Relaxed structures from a DFT study of La on Hf's site in a stack of amorphous HfO2 between TiN(001) electrodes

They can include metastable forms and reference structures, such as a clean host or a free molecule. Learned potentials proposed many of the starting structures, and made any amorphous part.

A periodic cell (Hf52LaN65O106Ti65), relaxed in r2SCAN:
289
Lattice="10.79 0 0 0 10.79 0 -0.3902 -0.1193 27.2244" pbc="T T T"
Ti 2.404 0.707 0.049
N 10.287 4.444 0.01
Ti 5.706 5.704 0.024
N 1.152 6.923 0.036
Ti 3.246 7.335 0.049
N 0.326 0.297 0.067
N 4.481 1.147 0.06
Ti 6.54 1.66 0.07
N 8.629 1.974 0.075
Ti 10.699 2.291 0.098
Ti 8.153 4.053 0.072
Ti 1.615 4.9 0.061
N 7.776 6.135 0.057
Ti 9.855 6.541 0.089
Ti 7.325 8.128 0.064
Ti 0.759 9.028 0.103
Ti 4.877 9.872 0.079
Ti 9.074 10.756 0.111
N 2.403 0.725 2.135
Ti 4.478 1.141 2.133
N 6.545 1.568 2.138
N 10.704 2.381 2.132
Ti 2.004 2.789 2.109
N 4.057 3.221 2.09
Ti 6.12 3.627 2.099
N 8.201 4.052 2.133
Ti 10.293 4.467 2.101
N 1.575 4.866 2.115
Ti 3.627 5.298 2.079
N 5.711 5.708 2.094
Ti 7.784 6.13 2.146
N 9.866 6.536 2.144
Ti 1.158 6.935 2.143
N 3.233 7.362 2.115
Ti 5.315 7.784 2.134
N 7.374 8.204 2.122
Ti 9.448 8.603 2.086
Ti 2.823 9.436 2.067
N 4.886 9.859 2.141
Ti 6.947 10.297 2.077
N 9.041 10.695 2.149
Ti 0.327 0.319 2.165
Ti 8.623 1.976 2.156
N 0.743 9.023 2.155
N 4.471 1.149 4.248
N 8.623 1.974 4.25
Ti 10.697 2.388 4.222
N 1.983 2.806 4.227
Ti 4.054 3.23 4.218
N 6.128 3.638 4.215
Ti 8.206 4.05 4.229
N 10.286 4.465 4.229
Ti 1.583 4.877 4.212
N 3.641 5.294 4.22
Ti 5.704 5.712 4.22
N 7.796 6.128 4.237
N 1.156 6.955 4.229
Ti 3.226 7.38 4.226
N 5.308 7.788 4.218
Ti 7.39 8.217 4.239
N 9.456 8.618 4.244
Ti 0.741 9.041 4.244
N 2.817 9.449 4.24
Ti 4.888 9.858 4.245
N 6.964 10.278 4.237
N 0.325 0.317 4.268
Ti 2.403 0.721 4.266
Ti 6.549 1.551 4.252
Ti 9.874 6.546 4.251
Ti 9.038 10.687 4.269
N 6.549 1.558 6.348
Ti 8.617 1.983 6.348
Ti 1.963 2.808 6.343
N 4.051 3.225 6.328
Ti 6.131 3.63 6.319
N 8.211 4.046 6.333
Ti 10.301 4.47 6.333
N 5.722 5.715 6.304
Ti 7.805 6.12 6.34
Ti 1.139 6.963 6.313
N 3.234 7.377 6.317
Ti 5.327 7.801 6.302
N 7.397 8.205 6.341
N 0.74 9.044 6.35
Ti 0.32 0.336 6.373
N 2.387 0.752 6.365
Ti 4.46 1.175 6.385
N 10.69 2.397 6.379
N 1.569 4.887 6.366
Ti 3.651 5.28 6.372
N 9.878 6.54 6.354
Ti 9.477 8.614 6.383
Ti 2.807 9.469 6.41
N 4.891 9.872 6.351
Ti 6.968 10.271 6.382
N 9.039 10.693 6.387
Ti 3.24 7.354 8.302
Ti 2.335 0.798 8.423
Ti 6.559 1.546 8.402
Ti 4.057 3.303 8.393
N 6.132 3.633 8.37
Ti 8.202 3.986 8.389
N 10.293 4.471 8.427
Ti 5.724 5.744 8.358
Ti 9.962 6.514 8.428
N 1.17 6.98 8.415
N 5.318 7.801 8.401
Ti 7.394 8.234 8.398
Ti 0.723 9.011 8.399
Ti 4.943 9.81 8.395
N 0.321 0.346 8.549
N 4.448 1.188 8.538
N 8.584 1.967 8.509
Ti -0.113 2.457 8.531
N 1.958 2.833 8.45
Ti 1.529 4.886 8.504
N 3.648 5.34 8.521
N 7.814 6.113 8.472
N 9.496 8.614 8.541
N 2.833 9.431 8.531
Ti 9.027 10.709 8.471
N 6.963 10.248 8.557
O 8.201 4.056 10.425
O 5.746 5.756 10.4
O 10.386 2.308 10.488
O 7.644 8.143 10.468
O 0.758 9.239 10.504
O 2.439 0.602 10.603
O 6.532 1.308 10.56
O 4.08 3.358 10.563
O 1.687 5.185 10.553
Hf 7.705 5.984 10.63
O 9.84 6.499 10.573
O 4.796 10.063 10.618
Hf 4.444 1.43 10.712
Hf 3.78 5.355 10.727
Hf 2.838 9.276 10.665
O 9 10.647 10.665
O 3.425 7.401 11.065
Hf 0.302 0.598 11.207
Hf 8.312 2.225 11.232
Hf 9.725 8.511 11.17
Hf 6.773 9.877 11.265
Hf 0.561 5.598 12.157
O 5.708 8.481 12.516
O 8.326 9.018 12.636
O 7.212 3.071 12.7
O 7.647 6.154 12.675
O 1.284 1.399 12.776
O 9.58 1.563 12.766
O 4.168 1.664 12.752
O 4.241 5.441 12.784
O 10.501 7.419 12.754
O 2.647 9.301 12.793
O -0.119 9.934 12.754
O 6.959 0.269 12.926
O 10.025 4.337 12.94
O 1.91 4.028 13.042
Hf 3.962 7.519 13.268
O 1.9 6.633 13.465
Hf 2.783 0.465 13.744
Hf 3.822 3.622 13.687
Hf 7.181 7.8 13.829
Hf 8.958 10.676 13.799
Hf 7.747 4.502 13.853
Hf 0.404 2.896 13.959
Hf 0.825 8.48 14.126
O 5.445 7.223 14.684
O 4.417 10.299 14.694
Hf 6.096 0.731 14.774
O 2.455 2.22 14.825
O 6.204 4.737 15.035
O 7.391 9.439 15.014
O 8.024 1.251 15.089
O 5.02 2.367 15.117
O 1.711 10.202 15.124
O 2.903 7.93 15.153
O 9.957 9.561 15.244
O 8.934 3.911 15.342
O 0.592 4.594 15.42
O 8.13 6.576 15.366
O -0.122 1.56 15.452
O 3.461 4.536 15.454
Hf 2.042 5.972 15.584
O 0.268 7.127 15.716
Hf 9.739 5.538 16.373
Hf 6.159 6.208 16.401
Hf 3.765 9.44 16.44
Hf 8.982 2.325 16.615
Hf 3.558 2.651 16.596
Hf 0.352 10.656 16.613
O 6.184 -0.024 16.724
Hf 7.997 9.58 16.973
O 3.361 0.721 17.064
O 4.739 7.755 17.125
O 9.262 0.474 17.348
O 2.21 6.194 17.583
O 2.001 9.473 17.602
O 7.319 2.41 17.654
O 10.18 3.605 17.686
O 7.586 5.241 17.681
O 4.986 5.169 17.793
O 7.186 7.854 17.863
O 9.951 9.177 17.918
O 2.357 3.521 18.014
O 0.994 1.09 18.11
O 4.922 2.539 18.06
O 9.9 6.292 18.238
O 4.489 9.882 18.49
Hf 5.931 0.838 18.655
Hf 6.384 3.854 18.691
La 0.834 7.781 18.698
Hf 3.287 5.17 18.941
O 7.527 10.399 18.867
Hf 2.679 0.148 19.012
Hf 0.648 2.869 19.107
Hf 5.317 8.064 19.07
Hf 8.294 6.476 19.434
Hf 9.467 10.41 19.569
O 9.711 1.601 19.788
O 3.7 7.023 19.931
O 6.836 2.102 20.071
O 6.316 6.591 20.093
O 0.638 10.025 20.108
O 4.428 1.018 20.208
O 4.708 4.185 20.246
O 7.609 4.532 20.248
O 8.65 8.441 20.198
O 1.928 1.599 20.427
O 2.092 4.286 20.433
O 10.345 3.793 20.577
O 5.93 9.291 20.629
O 3.02 9.631 20.747
O 1.16 6.903 20.761
Hf 8.524 2.806 20.885
O 9.365 6.179 21.234
Hf 3.43 2.808 21.469
Hf 0.538 5.201 21.659
Hf 5.732 5.341 21.687
Hf 1.485 -0.053 21.806
Hf 7.645 9.039 21.835
Hf 4.689 10.41 21.804
O 9.034 10.605 21.798
Hf 2.746 7.555 21.882
O 3.273 0.934 22.566
O 4.955 3.471 22.709
O 4.171 6.143 22.714
O 6.655 7.217 22.658
O 8.392 2.34 22.794
O 4.258 8.667 22.828
O 2.158 3.529 22.932
O 1.7 9.097 22.947
O 7.078 4.75 23.019
O 6.421 10.361 22.96
O 0.533 1.177 23.053
O 1.727 6.178 23.057
Hf 8.55 6.172 23.053
O 8.985 8.189 23.112
O 10.028 4.718 23.168
Hf 9.422 0.959 23.58
Hf 5.189 7.545 24.307
Hf 2.962 5.23 24.427
Hf 1.701 2.364 24.62
Hf 5.931 3.578 24.582
O 5.152 5.539 25.021
O 3.123 7.269 25.045
Hf 2.343 9.282 24.961
O 8.569 10.502 24.969
O 6.12 1.606 25.09
O 10.349 2.272 25.073
O 3.606 3.264 25.099
Hf 9.825 4.282 25.132
O 9.277 6.374 25.068
O 6.95 8.272 25.133
Hf 9.224 8.452 25.112
Hf 6.402 10.441 25.056
O 2.131 0.5 25.186
O 1.183 4.488 25.19
O 0.353 8.925 25.232
O 4.554 9.545 25.155
O 7.847 3.878 25.262
N 1.604 2.626 27.114
N 5.725 3.547 27.083
N 3.237 5.175 27.142
N 2.437 9.294 27.142
Ti 3.675 3.076 27.204
N 4.927 7.651 27.216
N 9.045 8.51 27.22
N 6.57 10.204 27.183

A periodic cell (Hf52LaN65O106Ti65), relaxed in HSE06:
289
Lattice="10.79 0 0 0 10.79 0 -0.3902 -0.1193 27.2244" pbc="T T T"
Ti 4.082 3.222 0.008
N 10.285 4.448 0.037
N 5.316 7.782 0.038
N 9.404 8.647 0.013
N 0.325 0.3 0.085
Ti 2.381 0.717 0.068
N 4.477 1.144 0.107
Ti 6.55 1.671 0.084
N 8.613 1.98 0.109
Ti 10.689 2.255 0.139
Ti 8.117 4.075 0.095
Ti 1.649 4.882 0.097
Ti 5.658 5.705 0.065
N 7.779 6.146 0.101
Ti 9.873 6.59 0.086
N 1.142 6.928 0.067
Ti 3.229 7.343 0.076
Ti 7.348 8.107 0.092
Ti 0.699 9.071 0.132
Ti 4.906 9.88 0.102
Ti 9.065 10.741 0.14
Ti 2.84 9.427 2.049
N 2.392 0.727 2.142
N 10.696 2.392 2.134
Ti 1.982 2.798 2.119
N 4.049 3.229 2.095
Ti 6.135 3.588 2.089
N 8.196 4.055 2.137
Ti 10.277 4.501 2.106
N 1.569 4.865 2.124
Ti 3.605 5.336 2.061
N 5.714 5.711 2.108
N 3.228 7.36 2.132
N 7.371 8.204 2.127
Ti 9.457 8.567 2.065
Ti 6.898 10.34 2.062
Ti 0.327 0.328 2.199
Ti 4.481 1.107 2.16
N 6.546 1.57 2.162
Ti 8.636 2.013 2.18
Ti 7.813 6.103 2.187
N 9.862 6.54 2.163
Ti 1.136 6.914 2.169
Ti 5.318 7.818 2.176
N 0.749 9.026 2.169
N 4.871 9.854 2.16
N 9.041 10.701 2.155
N 4.467 1.145 4.239
N 8.617 1.968 4.245
Ti 10.699 2.347 4.181
N 1.989 2.801 4.234
Ti 4.064 3.266 4.198
N 6.127 3.634 4.221
Ti 8.179 4.044 4.22
N 10.283 4.466 4.224
Ti 1.621 4.859 4.178
N 3.632 5.292 4.216
Ti 5.657 5.731 4.218
N 7.793 6.134 4.233
N 1.156 6.961 4.225
Ti 3.239 7.367 4.229
N 5.309 7.787 4.209
N 9.454 8.616 4.246
Ti 0.736 9.087 4.216
N 2.818 9.45 4.238
N 6.957 10.272 4.232
N 0.332 0.318 4.269
Ti 2.383 0.722 4.29
Ti 6.559 1.512 4.291
Ti 9.881 6.577 4.295
Ti 7.371 8.239 4.262
Ti 4.873 9.811 4.251
Ti 9.063 10.676 4.295
Ti 0.3 0.329 6.345
N 2.381 0.76 6.349
N 6.555 1.563 6.332
Ti 8.583 2.014 6.316
Ti 1.976 2.79 6.328
N 4.049 3.214 6.303
Ti 6.108 3.601 6.311
N 8.208 4.043 6.331
Ti 10.323 4.507 6.314
N 1.568 4.878 6.347
N 5.722 5.71 6.291
Ti 7.844 6.092 6.305
N 9.876 6.526 6.348
Ti 1.1 6.952 6.272
N 3.231 7.367 6.304
Ti 5.341 7.803 6.254
N 7.405 8.198 6.341
N 0.731 9.043 6.331
N 4.894 9.868 6.343
Ti 4.482 1.191 6.362
N 10.687 2.39 6.369
Ti 3.633 5.232 6.386
Ti 9.495 8.561 6.389
Ti 2.791 9.488 6.427
Ti 6.969 10.297 6.388
N 9.033 10.693 6.378
Ti 3.253 7.344 8.241
N 6.133 3.631 8.335
Ti 5.707 5.757 8.326
Ti 2.304 0.773 8.38
Ti 6.581 1.496 8.357
N 1.954 2.835 8.409
Ti 4.064 3.341 8.368
Ti 8.199 3.969 8.371
N 10.293 4.461 8.397
N 7.812 6.109 8.445
Ti 9.958 6.521 8.384
N 1.168 6.976 8.375
N 5.316 7.802 8.377
Ti 7.356 8.254 8.367
Ti 0.77 9.001 8.381
Ti 4.903 9.769 8.369
Ti 9.07 10.704 8.432
N 0.329 0.335 8.514
N 4.44 1.179 8.508
N 8.586 1.96 8.476
Ti 10.659 2.462 8.52
Ti 1.545 4.868 8.479
N 3.641 5.352 8.509
N 9.501 8.615 8.528
N 2.839 9.414 8.526
N 6.951 10.234 8.548
O 10.387 2.295 10.449
O 8.195 4.052 10.373
O 5.749 5.761 10.354
O 7.632 8.139 10.433
O 6.533 1.302 10.54
O 4.088 3.362 10.515
O 1.691 5.188 10.526
O 9.823 6.499 10.54
O 0.758 9.248 10.478
O 2.437 0.597 10.577
Hf 7.709 5.986 10.608
O 4.797 10.065 10.597
O 9.004 10.641 10.632
Hf 4.441 1.434 10.669
Hf 3.785 5.358 10.705
Hf 2.84 9.273 10.652
O 3.43 7.401 11.105
Hf 9.723 8.511 11.125
Hf 0.302 0.594 11.208
Hf 8.309 2.223 11.208
Hf 6.773 9.877 11.247
Hf 0.582 5.595 12.146
O 5.714 8.483 12.511
O 8.331 9.012 12.607
O 9.581 1.543 12.724
O 4.147 1.677 12.716
O 7.244 3.097 12.67
O 7.649 6.155 12.657
O 10.539 7.426 12.705
O -0.121 9.929 12.731
O 1.283 1.39 12.778
O 4.246 5.425 12.762
O 2.651 9.308 12.788
O 6.961 0.259 12.92
O 10.048 4.339 12.936
O 1.915 4.029 13.029
Hf 3.962 7.511 13.257
O 1.908 6.624 13.471
Hf 2.796 0.468 13.74
Hf 3.822 3.616 13.684
Hf 7.182 7.804 13.815
Hf 8.964 10.669 13.782
Hf 7.753 4.514 13.855
Hf 0.425 2.905 13.962
Hf 0.83 8.483 14.108
O 5.456 7.219 14.674
O 4.422 10.304 14.702
Hf 6.113 0.719 14.78
O 2.46 2.226 14.815
O 6.208 4.731 15.033
O 7.423 9.437 15.011
O 8.035 1.263 15.062
O 5.013 2.348 15.097
O 2.905 7.923 15.148
O 1.732 10.197 15.127
O 9.994 9.562 15.219
O 8.939 3.919 15.342
O 0.6 4.591 15.425
O 8.125 6.562 15.353
O -0.11 1.569 15.451
O 3.458 4.53 15.452
Hf 2.044 5.976 15.592
O 0.27 7.116 15.699
Hf 9.747 5.535 16.375
Hf 6.161 6.205 16.395
Hf 3.747 9.435 16.438
Hf 8.984 2.325 16.606
Hf 3.562 2.649 16.594
Hf 0.358 10.661 16.608
O 6.215 -0.017 16.726
Hf 8.002 9.584 16.988
O 3.357 0.721 17.065
O 4.743 7.757 17.124
O 9.264 0.47 17.316
O 2.195 6.191 17.598
O 1.998 9.47 17.613
O 7.328 2.421 17.656
O 10.181 3.6 17.688
O 7.578 5.25 17.691
O 4.983 5.174 17.802
O 7.183 7.857 17.873
O 9.956 9.189 17.929
O 4.931 2.538 18.049
O 2.368 3.512 18.028
O 0.997 1.083 18.12
O 9.894 6.309 18.234
O 4.493 9.882 18.481
Hf 5.944 0.844 18.654
Hf 6.381 3.858 18.696
La 0.829 7.783 18.707
O 7.544 10.408 18.869
Hf 2.687 0.148 19.018
Hf 3.286 5.169 18.954
Hf 0.651 2.861 19.111
Hf 5.319 8.064 19.071
Hf 8.288 6.479 19.439
Hf 9.474 10.401 19.598
O 9.714 1.595 19.793
O 3.706 7.021 19.939
O 6.836 2.113 20.065
O 6.318 6.598 20.106
O 0.64 10.02 20.132
O 4.436 1.008 20.202
O 8.648 8.442 20.212
O 4.705 4.189 20.261
O 7.604 4.536 20.254
O 1.934 1.597 20.436
O 2.09 4.283 20.449
O 10.348 3.792 20.581
O 5.94 9.297 20.628
O 1.165 6.906 20.763
O 3.024 9.632 20.754
Hf 8.528 2.81 20.878
O 9.359 6.176 21.248
Hf 3.423 2.812 21.494
Hf 0.524 5.212 21.665
Hf 5.73 5.343 21.705
Hf 1.502 -0.052 21.825
Hf 4.695 10.403 21.802
O 9.027 10.598 21.811
Hf 2.747 7.558 21.895
Hf 7.64 9.033 21.854
O 3.287 0.931 22.56
O 4.945 3.494 22.732
O 4.175 6.153 22.735
O 6.658 7.211 22.674
O 8.417 2.343 22.782
O 4.272 8.662 22.823
O 2.165 3.513 22.967
O 7.073 4.753 23.042
O 1.723 9.102 22.97
O 6.414 10.345 22.982
O 0.536 1.149 23.09
O 1.735 6.168 23.055
Hf 8.547 6.17 23.072
O 8.976 8.184 23.136
O 10.037 4.739 23.196
Hf 9.422 0.961 23.595
Hf 5.177 7.551 24.316
Hf 2.959 5.231 24.44
Hf 5.924 3.592 24.612
Hf 1.691 2.373 24.668
O 5.143 5.55 25.043
Hf 2.33 9.28 25.01
O 8.559 10.506 24.98
O 6.118 1.617 25.112
O 10.339 2.282 25.095
O 3.602 3.273 25.135
O 9.268 6.374 25.094
O 3.118 7.27 25.062
Hf 9.213 8.451 25.137
Hf 6.391 10.447 25.087
O 2.13 0.51 25.228
Hf 9.824 4.295 25.171
O 1.18 4.493 25.218
O 6.933 8.272 25.167
O 4.543 9.541 25.177
O 7.841 3.893 25.299
O 0.342 8.938 25.262
N 1.606 2.624 27.124
N 5.715 3.559 27.09
N 3.232 5.18 27.143
N 2.431 9.306 27.166
N 6.572 10.206 27.207
